Hexagonal Pd5Ga from first principles

This crystal was modelled from Pd5Zn (P-62m; itself a constructed crystal) by replacing Zn by Ga.

We optimised the atoms and lattice with plane-wave r2SCAN in our DFT code, keeping the symmetry. For comparison we relaxed it with PBEsol (our DFT code).

Computing times, on virtual CPUs of a shared AMD EPYC server
Method | k-points | One run
r2SCAN (our DFT code) | 9×9×8 | 63 s on 1 CPU
PBEsol (our DFT code) | 9×9×8 | 25 s on 1 CPU
mBEEF (VASP) | 9×9×8 | not given
rSCAN (GPAW) | 9×9×8 | not given
HSE06 (our DFT code) | 7×7×7 | 60 s on 4 CPUs
One run is the wall time to compute the 6-atom cell from scratch, at fixed geometry with those k-points, plus any analysis of its bands, orbitals and charges, which differs between methods.

The plasma energy is the unscreened one, from the bands' slopes on the Fermi surface, which was sampled on a fine grid of its own, and not on the k-mesh. It is not the plasmon's energy, which is shifted by transitions between bands. Among metals that have been measured, Drude fits to optical data mostly come within 10% of such values for simple and noble metals. They are up to about 40% lower for transition metals and their compounds, and lower still for strongly correlated ones. The mean over directions is a root mean square. The resistivity is only the part that phonons cause in a perfect, ordered crystal, by the Boltzmann equation with harmonic phonons and no thermal expansion. In tests, half of 74 compounds measured 1.1 to 2 times r2SCAN's value, or 1.2 to 2.1 times PBEsol's, in part from their defects. A quarter measured more, carbides often several times as much, and a few about a third less than was computed. The mean over directions is the inverse of the mean conductivity, and is near a polycrystal's value.

Hexagonal, P-62m (No. 189), with a = 4.760 Å, c = 4.510 Å
Ga 1a (0, 0, 0)
Pd 2c (1/3, 2/3, 0), 3g (0, 0.3291, 1/2)

At 0 K, r2SCAN finds no imaginary vibration in a supercell of 162 atoms.

Formation energy (eV/atom): r2SCAN gives −0.318, PBEsol gives −0.319
Volume per atom (Å³): r2SCAN gives 14.75, PBEsol gives 14.44
Resistivity from phonons at 300 K (mean over directions), in μΩ cm: r2SCAN gives 13.6, PBEsol gives 14.1
Drude plasma energy (mean over directions), in eV: r2SCAN gives 4.48, PBEsol gives 4.32

It has no band gap in r2SCAN, and the states at the Fermi level are mainly Pd d. It has none in HSE06 either.